Relaxed surfaces of TlCl3 (R-3c)

Miller indices refer to the conventional cell with roughly a = 6.3 Å, c = 18.1 Å. A slab's termination, or an adsorbate's site, needn't be the most stable one. Unless it was free, the lattice is the bulk crystal's, which may come from another functional.

A (10-11) slab (36 Cl and 12 Tl atoms), relaxed in r2SCAN+rVV10:
48
Lattice="6.3502 0 0 0 12.3294 0 0 0 30.152" pbc="T T F"
Cl 5.845 7.789 6.377
Cl 1.729 0.843 6.743
Cl 3.906 10.086 7.947
Tl 2.91 12.259 8.591
Tl 6 8.299 8.665
Cl 1.99 7.138 8.888
Cl 5.157 1.104 8.999
Cl 4.061 4.377 9.714
Cl 0.862 10.491 9.662
Cl 1.958 1.36 10.571
Cl 5.17 7.765 10.878
Tl 2.977 6.043 11.063
Tl 6.162 0.098 11.199
Cl 0.744 4.706 11.474
Cl 4.021 10.972 11.507
Cl 1.926 8.089 12.372
Cl 4.951 1.972 12.503
Cl 3.964 5.381 13.432
Cl 0.825 11.443 13.377
Tl 6.093 3.97 13.728
Tl 2.962 10.003 13.802
Cl 1.892 2.49 14.111
Cl 5.144 8.673 14.139
Cl 0.934 5.85 15.076
Cl 4.061 12.015 15.076
Cl 5.144 3.027 16.013
Cl 1.892 9.21 16.041
Tl 2.962 1.697 16.35
Tl 6.093 7.731 16.424
Cl 3.964 6.319 16.72
Cl 0.825 0.257 16.775
Cl 4.951 9.728 17.649
Cl 1.926 3.611 17.78
Cl 4.021 0.728 18.645
Cl 0.744 6.994 18.678
Tl 6.162 11.602 18.954
Tl 2.977 5.657 19.089
Cl 5.17 3.935 19.274
Cl 1.958 10.34 19.581
Cl 4.061 7.323 20.438
Cl 0.862 1.209 20.49
Cl 5.157 10.596 21.153
Cl 1.99 4.562 21.264
Tl 6 3.401 21.487
Tl 2.91 11.771 21.561
Cl 3.906 1.614 22.205
Cl 1.729 10.857 23.409
Cl 5.845 3.911 23.775

A (11-26) slab (30 Cl and 10 Tl atoms), relaxed in r2SCAN+rVV10 with the first 10 atoms held:
40
Lattice="9.4027 0 0 -4.2887 10.1283 0 0 0 23.8057" pbc="T T F"
Cl 6.087 0.587 10.051
Cl 7.877 3.409 11.517
Cl 6.5 6.661 11.517
Cl 4.966 10.066 11.596
Tl 0.825 2.34 11.903
Tl 5.527 2.34 11.903
Cl 1.799 4.743 12.21
Cl 3.176 1.272 12.289
Cl 0.264 8.148 12.289
Cl 4.966 4.093 13.754
Cl 2.508 4.722 6.678
Cl 1.278 8.283 6.737
Cl 4.677 1.637 6.815
Cl 7.972 2.996 7.034
Cl 5.85 6.036 7.371
Tl 5.203 3.77 7.6
Cl 4.867 9.291 7.938
Tl 0.531 4.139 7.968
Tl 1.069 8.36 9.128
Cl 1.488 2.259 9.337
Cl -0.335 5.919 9.386
Cl -1.283 9.251 9.374
Tl 5.636 8.16 9.866
Cl 4.584 3.978 10.097
Cl 2.996 7.146 10.141
Cl 6.469 0.703 13.709
Cl 3.769 7.663 13.664
Tl 1.128 6.648 13.94
Cl -1.355 5.557 14.432
Cl -2.304 8.889 14.42
Cl 0.162 2.422 14.469
Tl 5.696 6.449 14.677
Tl 1.119 0.542 15.837
Cl 1.897 5.517 15.868
Tl 5.85 0.911 16.206
Cl 0.914 8.772 16.434
Cl 3.081 1.685 16.772
Cl 6.376 3.043 16.99
Cl 5.487 6.525 17.069
Cl 4.256 10.086 17.128

A (10-10) slab (36 Cl and 12 Tl atoms), relaxed in r2SCAN+rVV10 with the first 16 atoms held:
48
Lattice="6.3502 0 0 0 17.6575 0 0 0 23.7002" pbc="T T F"
Cl 5.214 1.471 10.934
Cl 1.02 4.414 10.866
Tl 3.175 5.886 10.934
Cl 1.136 10.3 10.934
Cl 5.331 13.243 10.866
Tl 3.175 14.715 10.934
Cl 5.331 7.357 11.001
Cl 1.02 16.186 11.001
Cl 2.156 1.471 12.699
Cl 4.195 10.3 12.699
Tl 0 2.943 12.767
Cl 4.195 4.414 12.834
Cl 2.039 7.357 12.767
Tl 0 11.772 12.767
Cl 2.156 13.243 12.834
Cl 4.311 16.186 12.767
Cl 1.562 4.101 6.261
Cl 4.789 12.93 6.261
Cl 5.031 1.561 7.037
Cl 1.319 10.39 7.037
Cl 5.422 7.856 7.094
Cl 0.929 16.685 7.094
Tl 3.091 2.927 7.605
Tl 3.259 11.756 7.605
Cl 4.429 4.574 9.045
Cl 2.2 7.317 9.009
Cl 1.921 13.402 9.045
Cl 4.15 16.146 9.009
Tl 0.023 8.793 9.091
Tl 6.327 17.621 9.091
Cl 2.115 1.541 9.428
Cl 4.235 10.37 9.428
Cl 5.29 7.288 14.272
Cl 1.06 16.116 14.272
Tl 3.199 0.036 14.609
Tl 3.152 8.865 14.609
Cl 5.375 1.512 14.691
Cl 1.254 4.255 14.655
Cl 0.975 10.341 14.691
Cl 5.096 13.084 14.655
Tl 6.266 5.901 16.095
Tl 0.084 14.73 16.095
Cl 2.246 0.973 16.607
Cl 4.104 9.802 16.607
Cl 1.856 7.267 16.663
Cl 4.494 16.096 16.663
Cl 4.737 4.728 17.439
Cl 1.613 13.556 17.439

A (01-12) slab (18 Cl and 6 Tl atoms), relaxed in r2SCAN+rVV10:
24
Lattice="6.3502 0 0 0 6.9343 0 0 0 28.4037" pbc="T T F"
Cl 3.746 1.215 7.662
Cl 5.975 4.427 7.714
Tl 4.831 6.279 8.593
Cl 2.689 4.495 9.446
Cl 0.802 0.686 9.459
Cl 5.551 3.456 11.16
Cl 4.266 6.92 11.157
Tl 0.241 1.2 11.85
Tl 3.191 4.536 11.882
Cl 2.399 2.269 12.76
Cl 1.13 5.839 12.769
Cl 5.449 1.399 14.202
Cl 4.358 4.866 14.202
Cl 2.399 0.528 15.644
Cl 1.13 3.893 15.634
Tl 3.191 5.195 16.522
Tl 0.241 1.597 16.554
Cl 4.266 2.812 17.246
Cl 5.551 6.276 17.243
Cl 0.802 2.112 18.945
Cl 2.689 5.237 18.958
Tl 4.831 3.453 19.81
Cl 3.746 1.582 20.742
Cl 5.975 5.304 20.689

A (01-15) slab (48 Cl and 16 Tl atoms), relaxed in r2SCAN+rVV10 with the first 22 atoms held:
64
Lattice="6.3502 0 0 0 21.7857 0 0 0 26.2863" pbc="T T F"
Cl 1.02 7.165 11.126
Cl 4.195 18.057 11.126
Cl 2.039 0.89 11.657
Cl 5.214 11.783 11.657
Cl 4.195 5.509 12.189
Cl 1.02 16.402 12.189
Tl 3.175 7.903 12.4
Tl 0 18.796 12.4
Cl 2.156 10.297 12.612
Cl 5.331 21.19 12.612
Cl 1.136 4.023 13.143
Cl 4.311 14.916 13.143
Cl 5.331 8.642 13.675
Cl 2.156 19.535 13.675
Tl 3.175 0.143 13.886
Tl 0 11.036 13.886
Cl 4.195 2.537 14.097
Cl 1.02 13.43 14.097
Cl 2.039 7.156 14.629
Cl 5.214 18.049 14.629
Cl 1.02 0.882 15.16
Cl 4.195 11.774 15.16
Cl 6.224 19.046 6.442
Cl 2.095 7.293 7.19
Cl 4.026 2.227 7.303
Cl 3.852 11.383 7.452
Cl 0.875 0.973 8.128
Tl 2.948 9.282 8.071
Tl 6.173 20.557 8.253
Cl 5.176 5.724 8.421
Cl 0.554 10.287 8.712
Cl 2.507 15.982 8.844
Cl 5.406 14.397 8.879
Cl 3.927 20.898 9.245
Tl 3.194 1.741 9.499
Cl 2.081 4.127 9.719
Tl 0.312 12.571 9.715
Cl 1.122 19.396 10.128
Cl 4.273 8.764 10.192
Tl 6.098 4.885 10.473
Cl 2.513 12.928 10.667
Cl 5.334 2.443 10.849
Tl 3.255 15.627 11.081
Tl 0.08 3.312 15.205
Cl 2.158 16.496 15.437
Cl 5.688 6.011 15.619
Tl 2.923 14.054 15.813
Cl 1.098 10.175 16.095
Cl 4.297 21.329 16.158
Tl 3.488 6.368 16.571
Cl 5.256 14.812 16.568
Tl 0.019 17.198 16.787
Cl 0.751 19.827 17.042
Cl 5.682 2.957 17.442
Cl 2.231 4.542 17.407
Cl 3.729 8.652 17.575
Cl 2.001 13.215 17.865
Tl 2.998 20.168 18.033
Tl 6.123 9.658 18.215
Cl 4.05 17.966 18.158
Cl 0.676 7.556 18.834
Cl 0.851 16.712 18.984
Cl 5.27 11.646 19.096
Cl 3.049 21.679 19.845

A (02-21) slab (48 Cl and 16 Tl atoms), relaxed in r2SCAN+rVV10 with the first 22 atoms held:
64
Lattice="6.3502 0 0 0 23.8271 0 0 0 25.2679" pbc="T T F"
Cl 5.331 0.597 10.889
Cl 2.156 12.511 10.889
Cl 1.136 3.516 11.275
Cl 4.311 15.429 11.275
Cl 5.331 6.434 11.662
Cl 2.156 18.347 11.662
Tl 3.175 7.877 11.955
Tl 0 19.791 11.955
Cl 1.02 9.321 12.248
Cl 4.195 21.235 12.248
Cl 2.039 0.326 12.634
Cl 5.214 12.239 12.634
Cl 4.195 3.244 13.02
Cl 1.02 15.157 13.02
Tl 0 4.687 13.313
Tl 3.175 16.601 13.313
Cl 2.156 6.131 13.606
Cl 5.331 18.045 13.606
Cl 4.311 9.049 13.992
Cl 1.136 20.963 13.992
Cl 5.331 0.054 14.379
Cl 2.156 11.967 14.379
Cl 2.093 5.579 6.149
Cl 2.206 13.648 7.085
Cl 1.59 18.741 7.08
Cl 0.687 2.539 7.396
Cl 4.491 16.11 7.434
Tl 3.556 6.047 7.922
Cl 5.654 7.06 8.092
Tl 0.084 17.34 8.227
Cl 1.183 9.894 8.303
Cl 2.965 23.567 8.453
Cl 5.416 12.836 8.939
Cl 3.781 3.703 9.222
Tl 3.215 14.165 9.199
Tl 5.961 2.492 9.486
Cl 1.104 15.736 9.821
Cl 2.059 6.728 9.909
Cl 5.069 18.744 9.906
Cl 0.98 21.332 10.179
Tl 0.215 10.893 10.274
Cl 4.231 9.652 10.358
Tl 3.016 22.934 10.752
Tl 6.192 13.458 14.516
Cl 1.056 2.913 14.91
Tl 3.39 1.672 14.994
Cl 4.155 15.06 15.089
Cl 5.234 5.837 15.359
Cl 1.894 17.648 15.362
Cl 4.279 20.656 15.447
Tl 2.785 10.073 15.782
Cl 0.606 8.862 16.046
Tl 0.04 22.227 16.069
Cl 2.241 23.556 16.329
Cl 6.141 12.825 16.815
Cl 4.358 2.671 16.965
Tl 3.259 19.052 17.041
Cl 2.479 5.505 17.176
Tl 0.381 6.518 17.346
Cl 1.316 20.282 17.834
Cl 3.862 10.026 17.872
Cl 4.765 17.651 18.188
Cl 5.381 22.744 18.183
Cl 5.268 6.986 19.118

A (11-23) slab (48 Cl and 16 Tl atoms), relaxed in r2SCAN+rVV10 with the first 18 atoms held:
64
Lattice="6.9343 0 0 -1.119 21.2152 0 0 0 25.6802" pbc="T T F"
Tl 4.586 4.445 11.693
Tl 0.56 15.053 11.693
Cl 3.373 8.579 12.789
Cl -0.654 19.187 12.789
Cl 1.399 1.587 12.891
Cl 2.332 4.993 12.891
Cl 4.306 12.195 12.891
Cl 5.24 15.601 12.891
Tl 1.119 7.296 13.09
Tl 4.027 17.904 13.09
Cl 4.866 2.398 13.289
Cl -0.094 9.599 13.289
Cl 0.839 13.006 13.289
Cl 2.813 20.207 13.289
Cl 5.8 6.013 13.391
Cl 1.773 16.621 13.391
Tl 4.586 10.148 14.487
Tl 0.56 20.755 14.487
Cl 3.61 0.936 6.592
Cl 5.555 4.317 6.903
Cl 5.366 8.183 7.103
Cl 1.692 9.74 7.244
Cl 4.029 15.687 7.232
Cl 1.733 6.032 7.25
Tl 4.083 6.058 7.545
Cl 4.929 19.339 7.528
Cl 0.279 1.561 7.791
Cl 4.255 12.149 7.95
Tl 4.934 0.354 8.437
Tl 5.061 17.081 8.798
Tl 0.176 9.277 8.976
Cl 3.436 2.965 9.8
Cl 6.164 13.897 9.937
Cl 0.258 17.31 9.925
Cl 1.41 20.722 9.869
Cl 4.392 6.437 10.131
Tl 1.191 1.584 10.198
Tl 3.778 12.116 10.304
Cl 5.147 9.719 10.351
Cl -0.04 3.828 10.519
Cl 0.935 7.276 10.464
Cl 2.796 14.606 10.489
Cl 3.471 18.083 10.556
Cl 5.824 0.23 10.719
Cl 1.54 11.019 10.673
Cl 3.384 14.273 15.092
Cl 1.419 7.204 15.572
Cl 4.222 17.819 15.646
Tl 4.795 2.803 15.79
Cl 2.308 10.805 15.766
Tl 1.049 13.03 15.932
Cl -0.274 15.249 16.142
Cl 0.189 3.195 16.307
Cl 4.753 8.423 16.28
Cl 5.761 11.809 16.314
Cl -0.906 20.69 16.333
Cl 3.502 0.781 16.36
Cl 3.563 4.746 16.513
Tl 3.993 15.473 17.063
Tl 6.308 6.225 17.307
Cl 1.161 17.347 17.383
Cl 2.163 13.663 18.17
Cl 2.031 18.983 18.196
Cl 4.61 16.387 19.121

A (0001) slab (36 Cl and 12 Tl atoms), relaxed in r2SCAN+rVV10 with the first 26 atoms held:
48
Lattice="6.3502 0 0 0 10.9989 0 0 0 32.0575" pbc="T T F"
Tl 0 0 11.614
Tl 3.175 5.499 11.614
Cl 1.02 1.9 13.086
Cl 4.311 3.666 13.086
Cl 1.02 5.432 13.086
Cl 4.195 7.4 13.086
Cl 1.136 9.166 13.086
Cl 4.195 10.932 13.086
Tl 3.175 1.833 14.557
Tl 0 7.333 14.557
Cl 2.039 0 16.029
Cl 5.331 1.766 16.029
Cl 2.156 3.734 16.029
Cl 5.214 5.499 16.029
Cl 2.156 7.265 16.029
Cl 5.331 9.233 16.029
Tl 0 3.666 17.5
Tl 3.175 9.166 17.5
Cl 4.195 0.067 18.972
Cl 1.136 1.833 18.972
Cl 4.195 3.599 18.972
Cl 1.02 5.567 18.972
Cl 4.311 7.333 18.972
Cl 1.02 9.099 18.972
Tl 0 0 20.443
Tl 3.175 5.499 20.443
Cl 3.473 8.972 6.632
Cl 5.211 2.928 7.062
Cl 1.514 5.971 7.081
Tl 0.327 4.302 8.318
Tl 3.314 9.151 8.97
Cl 2.249 0.118 9.998
Cl 5.235 5.649 10.033
Cl 5.572 8.98 10.03
Cl 5.441 1.638 10.068
Cl 2.105 3.64 10.064
Cl 2.013 7.364 10.218
Cl 2.013 3.634 21.839
Cl 5.572 2.019 22.027
Cl 5.235 5.35 22.025
Cl 2.105 7.359 21.993
Cl 5.441 9.361 21.99
Cl 2.249 10.881 22.06
Tl 3.314 1.848 23.087
Tl 0.327 6.697 23.74
Cl 1.514 5.028 24.976
Cl 5.211 8.071 24.996
Cl 3.473 2.026 25.426

A (11-20) slab (24 Cl and 8 Tl atoms), relaxed in r2SCAN+rVV10:
32
Lattice="6.9343 0 0 1.119 9.3358 0 0 0 26.1973" pbc="T T F"
Cl 2.148 1.116 6.692
Cl 5.346 3.552 6.692
Cl 4.306 7.002 7.314
Tl 3.352 0.064 8.451
Tl 4.142 4.604 8.451
Cl 1.763 5.338 9.134
Cl 6.85 8.666 9.134
Cl 3.747 2.334 9.739
Cl 0.28 2.334 10.319
Cl 5.349 5.578 10.515
Cl 3.264 8.426 10.515
Tl 6.832 0.013 11.444
Tl 0.662 4.655 11.444
Cl 4.66 0.803 12.56
Cl 2.834 3.865 12.56
Cl 0.839 7.002 12.57
Cl 1.193 0.803 13.637
Cl 6.301 3.865 13.637
Cl 4.306 7.002 13.627
Tl 3.365 0.013 14.753
Tl 4.129 4.655 14.753
Cl 1.882 5.578 15.682
Cl 6.731 8.426 15.682
Cl 3.747 2.334 15.878
Cl 0.28 2.334 16.459
Cl 5.23 5.338 17.063
Cl 3.382 8.666 17.063
Tl 6.819 0.064 17.746
Tl 0.674 4.604 17.746
Cl 0.839 7.002 18.883
Cl 5.615 1.116 19.505
Cl 1.878 3.552 19.505

A (11-26) slab (48 Cl and 16 Tl atoms), relaxed in r2SCAN+rVV10 with the first 22 atoms held:
64
Lattice="9.4027 0 0 -4.2887 10.1283 0 0 0 30.2809" pbc="T T F"
Cl 1.799 4.743 12.21
Cl 3.176 1.272 12.289
Cl 0.264 8.148 12.289
Cl 6.5 0.689 13.675
Cl 3.589 7.565 13.675
Cl 4.966 4.093 13.754
Tl 1.238 6.496 14.061
Tl 5.939 6.496 14.061
Cl 0.264 2.176 14.447
Cl -1.113 5.428 14.447
Cl -2.49 8.899 14.368
Cl 3.589 1.593 15.834
Cl 2.211 4.845 15.834
Cl 0.677 8.25 15.913
Tl 1.238 0.524 16.22
Tl 5.939 0.524 16.22
Cl 6.913 2.927 16.527
Cl 5.378 6.332 16.606
Cl 4.001 9.584 16.606
Cl -0.7 5.749 17.992
Cl -2.077 9.001 17.992
Cl 0.677 2.277 18.071
Cl 5.462 1.9 6.691
Cl -1.002 3.821 6.736
Cl 2.93 4.413 6.669
Cl 1.064 7.545 7.233
Cl 5.994 6.392 7.628
Tl 5.747 4.016 7.661
Tl 0.921 4.92 7.923
Cl 4.644 9.617 7.852
Cl -1.485 9.338 9.244
Cl 1.291 2.59 9.368
Tl 0.8 8.3 9.698
Cl -0.366 5.828 9.811
Tl 5.399 8.45 9.785
Cl 6.132 0.536 9.989
Cl 4.64 3.892 10.011
Cl 3.067 7.115 10.117
Cl 6.36 6.753 11.402
Cl 7.785 3.368 11.493
Cl 4.951 10.107 11.732
Tl 5.488 2.274 11.89
Tl 0.807 2.372 11.861
Tl 1.669 4.649 18.42
Tl 6.39 4.747 18.391
Cl 2.639 7.042 18.549
Cl 4.094 3.652 18.788
Cl 5.518 0.268 18.879
Cl 4.523 10.034 20.164
Cl 7.238 3.128 20.27
Cl 5.747 6.484 20.292
Cl 2.841 1.192 20.47
Tl 2.191 8.699 20.496
Tl -2.613 8.849 20.583
Cl 1.185 4.431 20.913
Cl -0.328 7.811 21.037
Tl 1.554 2.1 22.358
Cl 2.946 7.532 22.429
Tl 6.132 3.005 22.62
Cl 5.885 0.628 22.653
Cl -2.877 9.603 23.048
Cl 3.478 3.2 23.545
Cl -0.454 2.608 23.612
Cl 6.417 5.12 23.589
